Relaxed surfaces of WIr (Pmma)

Miller indices refer to the conventional cell with roughly a = 4.5 Å, b = 2.8 Å, c = 4.8 Å. A slab's termination, or an adsorbate's site, needn't be the most stable one. Unless it was free, the lattice is the bulk crystal's, which may come from another functional.

A (100) slab (4 Ir and 4 W atoms), relaxed in RPBE:
8
Lattice="2.7945 0 0 0 4.8758 0 0 0 21.4885" pbc="T T F"
Ir 1.397 3.309 7.407
W 0 0.826 7.488
W 0 4.039 9.547
Ir 1.397 1.563 9.633
W 0 0.837 11.942
Ir 1.397 3.313 11.855
W 0 4.05 14
Ir 1.397 1.567 14.082

A (100) slab with F added as an adsorbate (1 F, 8 Ir and 8 W atoms), relaxed in RPBE with the first 8 atoms held:
17
Lattice="-5.589 0 0 -2.7945 -4.8758 0 0 0 21.4885" pbc="T T F"
W -5.589 -4.05 6.238
W -2.794 -4.05 6.238
Ir -4.192 -1.567 6.157
Ir -1.397 -1.567 6.157
W -5.589 -0.837 8.297
W -2.794 -0.837 8.297
Ir -6.986 -3.313 8.383
Ir -4.192 -3.313 8.383
W -2.794 -4.03 10.648
Ir -4.176 -1.559 10.614
Ir -1.413 -1.559 10.614
W -5.589 -4.082 10.681
W -5.589 -0.823 12.684
Ir -6.98 -3.329 12.793
Ir -4.198 -3.329 12.793
W -2.794 -0.901 12.993
F -2.794 -0.906 14.898

A (100) slab with F added as an adsorbate (1 F, 8 Ir and 8 W atoms), relaxed in RPBE with the first 8 atoms held:
17
Lattice="-5.589 0 0 -2.7945 -4.8758 0 0 0 21.4885" pbc="T T F"
W -5.589 -4.05 6.238
W -2.794 -4.05 6.238
Ir -4.192 -1.567 6.157
Ir -1.397 -1.567 6.157
W -5.589 -0.837 8.297
W -2.794 -0.837 8.297
Ir -6.986 -3.313 8.383
Ir -4.192 -3.313 8.383
Ir -4.192 -1.555 10.623
Ir -1.397 -1.544 10.617
W -5.593 -4.048 10.675
W -2.79 -4.048 10.675
Ir -4.192 -3.33 12.781
Ir -6.986 -3.25 12.776
W -5.573 -0.81 12.797
W -2.811 -0.81 12.797
F -4.192 -0.769 14.499
